Relaxed structures: P41212 SiO2(001) on Ia-3 Lu2O3(100)

4 cells of SiO2(001) on 1 of Lu2O3(100), with [010] along [001]; the film is strained by +3.4% and +3.4% in the plane and −1.5% along its normal. The learned potential PET-MAD placed the film on the substrate, for up to three pairs of terminations. DFT then relaxed up to 6 Å on each side of the interface, with the rest of the substrate held and the rest of the film rigid, and the same atoms of each slab alone.

The strained slab of P41212 SiO2(001) alone (88 O and 44 Si atoms), relaxed in r2SCAN+rVV10:
132
Lattice="10.2395 0 0 0 10.2395 0 0 0 33.6" pbc="T T F"
O 0.074 1.261 8.232
O 5.191 6.384 8.227
Si 1.271 1.281 9.4
Si 9.117 1.283 9.399
O 2.308 2.524 9.422
O 8.084 2.53 9.408
Si 3.996 6.402 9.394
Si 6.389 6.401 9.394
O 2.962 7.649 9.41
O 7.425 7.645 9.42
O 3.101 5.056 9.472
O 7.307 5.07 9.473
O 2.189 10.19 9.48
O 8.221 10.178 9.478
Si 2.594 3.81 10.383
Si 7.622 3.757 10.379
Si 2.499 8.874 10.383
Si 7.711 8.929 10.384
O 0.072 1.378 10.558
O 5.191 6.495 10.553
O 1.191 4.069 11.115
O 6.307 9.187 11.114
O 6.271 3.475 11.211
O 1.147 8.592 11.211
O 8.812 3.93 11.439
O 3.689 9.044 11.445
O 3.708 3.56 11.52
O 8.824 8.677 11.523
Si 10.233 4.008 12.187
Si 5.111 9.127 12.189
Si 5.109 3.87 12.271
Si 10.226 8.989 12.273
O 5.12 0.352 12.84
O 0.002 5.472 12.84
O 0.057 0.233 12.887
O 5.178 5.354 12.886
O 0.146 2.847 13.319
O 5.266 7.967 13.321
O 5.238 2.893 13.54
O 0.117 8.013 13.542
Si 0.336 1.383 14.005
Si 5.456 1.383 14.005
Si 0.336 6.502 14.005
Si 5.456 6.502 14.005
O 1.869 1.185 14.479
O 6.989 1.185 14.479
O 1.869 6.305 14.479
O 6.989 6.305 14.479
O 4.429 1.082 15.218
O 9.549 1.082 15.218
O 4.429 6.202 15.218
O 9.549 6.202 15.218
Si 2.895 0.889 15.692
Si 8.015 0.889 15.692
Si 2.895 6.009 15.692
Si 8.015 6.009 15.692
O 2.7 4.475 16.166
O 7.819 4.475 16.166
O 2.7 9.595 16.166
O 7.819 9.595 16.166
O 2.591 1.917 16.903
O 7.71 1.917 16.903
O 2.591 7.036 16.903
O 7.71 7.036 16.903
Si 2.402 3.45 17.381
Si 7.522 3.45 17.381
Si 2.402 8.569 17.381
Si 7.522 8.569 17.381
O 0.87 3.65 17.855
O 5.989 3.65 17.855
O 0.87 8.77 17.855
O 5.989 8.77 17.855
O 3.43 3.75 18.593
O 8.55 3.75 18.593
O 3.43 8.87 18.593
O 8.55 8.87 18.593
Si 4.964 3.943 19.069
Si 10.084 3.943 19.069
Si 4.964 9.063 19.069
Si 10.084 9.063 19.069
O 0.036 0.356 19.546
O 5.156 0.356 19.546
O 0.036 5.476 19.546
O 5.156 5.476 19.546
O 0.15 2.917 20.281
O 5.27 2.917 20.281
O 0.15 8.036 20.281
O 5.27 8.036 20.281
Si 0.336 1.383 20.759
Si 5.456 1.383 20.759
Si 0.336 6.502 20.759
Si 5.456 6.502 20.759
O 1.869 1.185 21.233
O 6.989 1.185 21.233
O 1.869 6.305 21.233
O 6.989 6.305 21.233
O 4.427 1.114 21.977
O 9.547 1.114 21.977
O 4.427 6.234 21.977
O 9.547 6.234 21.977
Si 2.893 0.945 22.46
Si 8.012 0.945 22.46
Si 2.893 6.065 22.46
Si 8.012 6.065 22.46
O 2.706 4.567 23.018
O 7.826 4.567 23.018
O 2.706 9.687 23.018
O 7.826 9.687 23.018
O 2.584 2.009 23.628
O 7.704 2.009 23.628
O 2.584 7.129 23.628
O 7.704 7.129 23.628
Si 2.479 3.512 24.207
Si 7.599 3.512 24.207
Si 2.479 8.632 24.207
Si 7.599 8.632 24.207
O 1.007 3.757 24.825
O 6.127 3.757 24.825
O 1.007 8.877 24.825
O 6.127 8.877 24.825
O 3.612 3.676 25.35
O 8.731 3.676 25.35
O 3.612 8.795 25.35
O 8.731 8.795 25.35
Si 5.005 2.933 25.628
Si 10.125 2.933 25.628
Si 5.005 8.052 25.628
Si 10.125 8.052 25.628
O 0.105 1.635 26.372
O 5.225 1.635 26.372
O 0.105 6.755 26.372
O 5.225 6.755 26.372

The interface (64 Lu, 184 O and 44 Si atoms), relaxed in r2SCAN+rVV10:
292
Lattice="10.2395 0 0 0 10.2395 0 0 0 56" pbc="T T F"
O 6.517 3.846 7.273
O 8.832 6.405 7.27
Lu 7.676 5.127 8.412
Lu 5.659 2.553 8.506
Lu 9.704 7.688 8.508
Lu 2.559 0.004 8.898
O 3.798 1.747 9.293
O 1.325 8.504 9.293
O 6.686 1.093 9.582
O 9.054 3.707 9.566
O 6.299 6.54 9.563
O 8.674 9.147 9.58
O 1.27 1.055 10.073
O 6.228 3.75 10.111
O 9.127 6.491 10.109
O 3.849 9.192 10.073
Lu 7.818 2.479 10.805
Lu 7.538 7.766 10.803
Lu 5.226 0.359 10.914
Lu 10.132 9.886 10.914
Lu 2.593 2.447 10.999
Lu 9.99 4.841 11.031
Lu 5.369 5.402 11.031
Lu 2.527 7.798 11
O 1.143 6.353 11.95
O 9.189 1.201 11.996
O 3.978 3.891 11.951
O 6.17 9.043 11.997
O 1.203 3.571 12.246
O 3.92 6.671 12.245
O 3.575 1.12 12.279
O 1.545 9.122 12.279
O 6.389 1.565 12.426
O 8.62 3.979 12.361
O 6.742 6.266 12.359
O 8.974 8.679 12.426
Lu 2.561 5.123 13.137
Lu 7.679 0.001 13.208
Lu 4.814 2.562 13.517
Lu 9.9 2.554 13.525
Lu 0.304 7.681 13.518
Lu 5.458 7.688 13.524
Lu 2.559 0 13.872
Lu 7.678 5.121 13.912
O 1.23 1.562 14.66
O 6.349 3.558 14.66
O 9.01 6.682 14.66
O 3.89 8.678 14.66
O 8.678 1.11 14.78
O 3.558 4.01 14.78
O 1.562 6.229 14.78
O 6.682 9.13 14.78
O 4.01 1.23 15.112
O 9.13 3.89 15.112
O 6.229 6.349 15.112
O 1.11 9.01 15.112
Lu 0 0.339 16.11
Lu 2.56 2.56 16.11
Lu 7.68 2.56 16.11
Lu 5.12 4.78 16.11
Lu 0 5.459 16.11
Lu 2.56 7.68 16.11
Lu 7.68 7.68 16.11
Lu 5.12 9.9 16.11
O 6.229 1.23 17.108
O 1.11 3.89 17.108
O 4.01 6.349 17.108
O 9.13 9.01 17.108
O 1.562 1.11 17.44
O 6.682 4.01 17.44
O 8.678 6.229 17.44
O 3.558 9.13 17.44
O 9.01 1.562 17.561
O 3.89 3.558 17.561
O 1.23 6.682 17.561
O 6.349 8.678 17.561
Lu 7.68 0 18.331
Lu 2.56 5.12 18.331
Lu 0.339 2.56 18.67
Lu 5.459 2.56 18.67
Lu 4.78 7.68 18.67
Lu 9.9 7.68 18.67
Lu 2.56 0 19.01
Lu 7.68 5.12 19.01
O 3.89 1.562 19.78
O 9.01 3.558 19.78
O 6.349 6.682 19.78
O 1.23 8.678 19.78
O 6.682 1.11 19.9
O 1.562 4.01 19.9
O 3.558 6.229 19.9
O 8.678 9.13 19.9
O 1.11 1.23 20.232
O 6.229 3.89 20.232
O 9.13 6.349 20.232
O 4.01 9.01 20.232
Lu 5.12 0.339 21.23
Lu 2.56 2.56 21.23
Lu 7.68 2.56 21.23
Lu 0 4.78 21.23
Lu 5.12 5.459 21.23
Lu 2.56 7.68 21.23
Lu 7.68 7.68 21.23
Lu 0 9.9 21.23
O 9.13 1.23 22.228
O 4.01 3.89 22.228
O 1.11 6.349 22.228
O 6.229 9.01 22.228
O 3.558 1.11 22.56
O 8.678 4.01 22.56
O 6.682 6.229 22.56
O 1.562 9.13 22.56
O 6.349 1.562 22.68
O 1.23 3.558 22.68
O 3.89 6.682 22.68
O 9.01 8.678 22.68
Lu 7.679 0.003 23.398
Lu 2.56 5.118 23.402
Lu 4.756 2.562 23.821
Lu 9.926 2.559 23.794
Lu 0.352 7.671 23.795
Lu 5.43 7.684 23.781
Lu 2.544 0.031 24.134
Lu 7.674 5.107 24.199
O 3.87 8.713 24.849
O 1.24 1.604 24.941
O 6.669 9.146 24.942
O 8.686 1.096 24.971
O 3.465 3.993 25.001
O 1.618 6.232 24.955
O 6.289 3.597 25.087
O 9.084 6.589 25.066
O 6.244 6.358 25.345
O 1.066 9.039 25.294
O 4.008 1.255 25.361
O 9.124 3.853 25.379
Lu 7.691 7.85 26.187
Lu 0.014 0.312 26.347
Lu 7.686 2.376 26.252
Lu 4.846 4.883 26.306
Lu 0.269 5.344 26.298
Lu 5.095 9.927 26.328
Lu 2.497 7.793 26.42
Lu 2.612 2.505 26.555
O 6.455 1.021 27.229
O 8.922 9.18 27.206
O 3.942 6.488 27.339
O 1.227 6.607 27.614
O 3.604 9.175 27.622
O 1.471 1.073 27.707
O 1.096 3.795 27.664
O 3.846 3.758 27.747
O 6.393 8.444 27.689
O 8.977 1.728 27.805
Lu 7.661 10.171 28.555
Lu 2.534 5.298 28.674
Lu 4.757 8.001 28.815
Lu 0.34 2.112 28.942
O 5.768 9.773 29.832
O 4.335 6.147 29.941
O 9.622 0.221 29.978
O 1.009 5.516 30.197
O 0.057 7.998 31.085
Si 0.267 6.361 31.326
Si 10.192 9.63 31.254
Si 4.913 6.381 31.425
Si 5.375 9.627 31.376
O 5.064 8.017 31.543
O 1.434 10.232 31.648
O 9.015 5.744 31.684
O 6.386 5.759 31.729
O 4.03 0.15 31.872
O 6.618 10.189 32.214
O 3.861 5.751 32.445
O 9.238 10.03 32.519
Si 7.724 5.782 32.66
O 1.173 6.151 32.673
Si 2.656 10.234 32.721
Si 7.86 0.318 33.161
Si 2.51 5.475 33.265
O 7.849 1.905 33.468
O 2.436 3.875 33.467
O 7.784 7.184 33.486
O 2.706 8.81 33.505
O 7.676 4.515 33.688
O 2.528 1.245 33.756
Si 2.35 2.66 34.538
Si 7.513 3.114 34.507
O 7.639 9.72 34.516
O 2.704 6.284 34.65
Si 2.385 7.867 34.789
Si 7.479 8.13 34.757
O 6.028 2.932 35.133
O 5.925 7.858 35.139
O 0.818 8.054 35.112
O 0.875 2.737 35.185
O 3.471 2.846 35.705
O 8.562 3.024 35.742
O 8.536 7.847 35.94
O 3.361 8.278 35.994
Si 4.934 3.136 36.346
Si 10.054 3.136 36.346
Si 4.934 8.256 36.346
Si 10.054 8.256 36.346
O 0.012 4.669 36.82
O 5.132 4.669 36.82
O 0.012 9.789 36.82
O 5.132 9.789 36.82
O 0.115 2.109 37.558
O 5.235 2.109 37.558
O 0.115 7.229 37.558
O 5.235 7.229 37.558
Si 0.308 0.575 38.032
Si 5.427 0.575 38.032
Si 0.308 5.694 38.032
Si 5.427 5.694 38.032
O 1.841 0.38 38.507
O 6.961 0.38 38.507
O 1.841 5.499 38.507
O 6.961 5.499 38.507
O 4.4 0.271 39.243
O 9.52 0.271 39.243
O 4.4 5.39 39.243
O 9.52 5.39 39.243
Si 2.867 0.082 39.721
Si 7.987 0.082 39.721
Si 2.867 5.202 39.721
Si 7.987 5.202 39.721
O 2.667 3.669 40.195
O 7.786 3.669 40.195
O 2.667 8.789 40.195
O 7.786 8.789 40.195
O 2.567 1.11 40.933
O 7.686 1.11 40.933
O 2.567 6.23 40.933
O 7.686 6.23 40.933
Si 2.374 2.644 41.41
Si 7.493 2.644 41.41
Si 2.374 7.763 41.41
Si 7.493 7.763 41.41
O 0.841 2.836 41.887
O 5.961 2.836 41.887
O 0.841 7.956 41.887
O 5.961 7.956 41.887
O 3.4 2.95 42.621
O 8.52 2.95 42.621
O 3.4 8.07 42.621
O 8.52 8.07 42.621
Si 4.934 3.136 43.099
Si 10.054 3.136 43.099
Si 4.934 8.256 43.099
Si 10.054 8.256 43.099
O 0.012 4.669 43.573
O 5.132 4.669 43.573
O 0.012 9.789 43.573
O 5.132 9.789 43.573
O 0.113 2.11 44.315
O 5.233 2.11 44.315
O 0.113 7.23 44.315
O 5.233 7.23 44.315
Si 0.275 0.573 44.793
Si 5.395 0.573 44.793
Si 0.275 5.693 44.793
Si 5.395 5.693 44.793
O 1.793 0.363 45.305
O 6.913 0.363 45.305
O 1.793 5.483 45.305
O 6.913 5.483 45.305
O 4.352 0.305 45.993
O 9.472 0.305 45.993
O 4.352 5.425 45.993
O 9.472 5.425 45.993
Si 2.841 0.138 46.516
Si 7.96 0.138 46.516
Si 2.841 5.258 46.516
Si 7.96 5.258 46.516
O 2.702 3.744 47.072
O 7.822 3.744 47.072
O 2.702 8.863 47.072
O 7.822 8.863 47.072
O 2.516 1.226 47.669
O 7.636 1.226 47.669
O 2.516 6.346 47.669
O 7.636 6.346 47.669
Si 1.85 2.666 47.899
Si 6.97 2.666 47.899
Si 1.85 7.785 47.899
Si 6.97 7.785 47.899
O 0.575 2.943 48.663
O 5.695 2.943 48.663
O 0.575 8.062 48.663
O 5.695 8.062 48.663

The strained slab of P41212 SiO2(001) alone (88 O and 44 Si atoms), relaxed in r2SCAN+rVV10:
132
Lattice="10.2395 0 0 0 10.2395 0 0 0 32" pbc="T T F"
O 5.111 8.059 6.961
O 10.171 8.06 6.955
O 3.838 5.829 8.143
Si 5.082 6.853 8.117
Si 10.207 6.853 8.112
Si 5.063 9.233 8.148
Si 10.176 9.232 8.146
O 8.97 5.819 8.158
O 1.271 5.913 8.17
O 6.376 5.899 8.19
O 1.212 10.211 8.217
O 3.785 10.21 8.182
O 6.335 10.208 8.284
O 8.899 10.202 8.253
Si 2.554 5.624 9.113
Si 7.676 5.691 9.128
Si 2.511 0.222 9.151
Si 7.629 0.283 9.205
O 5.016 8.031 9.29
O 10.197 8.031 9.286
O 7.653 1.784 9.787
O 2.529 1.666 9.852
O 2.498 4.197 9.855
O 7.627 4.33 9.984
O 7.783 6.918 10.137
O 2.656 6.72 10.265
O 2.546 9.392 10.337
O 7.646 9.556 10.484
Si 2.355 2.927 10.86
Si 7.477 2.979 10.876
Si 2.363 8.02 11.134
Si 7.478 8.105 11.147
O 0.913 2.879 11.592
O 6.034 2.878 11.595
O 0.866 7.899 11.664
O 5.986 7.898 11.662
O 3.479 2.931 12.048
O 8.596 2.92 12.063
O 3.389 8.034 12.365
O 8.509 8.017 12.37
Si 4.918 3.128 12.777
Si 10.037 3.128 12.777
Si 4.918 8.248 12.777
Si 10.037 8.248 12.777
O 5.115 4.661 13.252
O 10.235 4.661 13.252
O 5.115 9.78 13.252
O 10.235 9.78 13.252
O 0.098 2.101 13.99
O 5.218 2.101 13.99
O 0.098 7.22 13.99
O 5.218 7.22 13.99
Si 0.291 0.567 14.464
Si 5.411 0.567 14.464
Si 0.291 5.686 14.464
Si 5.411 5.686 14.464
O 1.825 0.371 14.939
O 6.944 0.371 14.939
O 1.825 5.491 14.939
O 6.944 5.491 14.939
O 4.383 0.263 15.675
O 9.503 0.263 15.675
O 4.383 5.382 15.675
O 9.503 5.382 15.675
Si 2.85 0.074 16.153
Si 7.97 0.074 16.153
Si 2.85 5.194 16.153
Si 7.97 5.194 16.153
O 2.65 3.661 16.627
O 7.77 3.661 16.627
O 2.65 8.781 16.627
O 7.77 8.781 16.627
O 2.55 1.102 17.365
O 7.67 1.102 17.365
O 2.55 6.222 17.365
O 7.67 6.222 17.365
Si 2.357 2.636 17.842
Si 7.477 2.636 17.842
Si 2.357 7.755 17.842
Si 7.477 7.755 17.842
O 0.824 2.828 18.319
O 5.944 2.828 18.319
O 0.824 7.948 18.319
O 5.944 7.948 18.319
O 3.384 2.942 19.053
O 8.503 2.942 19.053
O 3.384 8.062 19.053
O 8.503 8.062 19.053
Si 4.918 3.128 19.531
Si 10.037 3.128 19.531
Si 4.918 8.248 19.531
Si 10.037 8.248 19.531
O 5.115 4.661 20.005
O 10.235 4.661 20.005
O 5.115 9.78 20.005
O 10.235 9.78 20.005
O 0.096 2.102 20.747
O 5.216 2.102 20.747
O 0.096 7.222 20.747
O 5.216 7.222 20.747
Si 0.259 0.565 21.225
Si 5.378 0.565 21.225
Si 0.259 5.685 21.225
Si 5.378 5.685 21.225
O 1.776 0.355 21.737
O 6.896 0.355 21.737
O 1.776 5.475 21.737
O 6.896 5.475 21.737
O 4.336 0.297 22.425
O 9.455 0.297 22.425
O 4.336 5.417 22.425
O 9.455 5.417 22.425
Si 2.824 0.13 22.948
Si 7.944 0.13 22.948
Si 2.824 5.25 22.948
Si 7.944 5.25 22.948
O 2.686 3.735 23.504
O 7.805 3.735 23.504
O 2.686 8.855 23.504
O 7.805 8.855 23.504
O 2.5 1.218 24.101
O 7.619 1.218 24.101
O 2.5 6.338 24.101
O 7.619 6.338 24.101
Si 1.833 2.658 24.331
Si 6.953 2.658 24.331
Si 1.833 7.777 24.331
Si 6.953 7.777 24.331
O 0.558 2.935 25.095
O 5.678 2.935 25.095
O 0.558 8.054 25.095
O 5.678 8.054 25.095
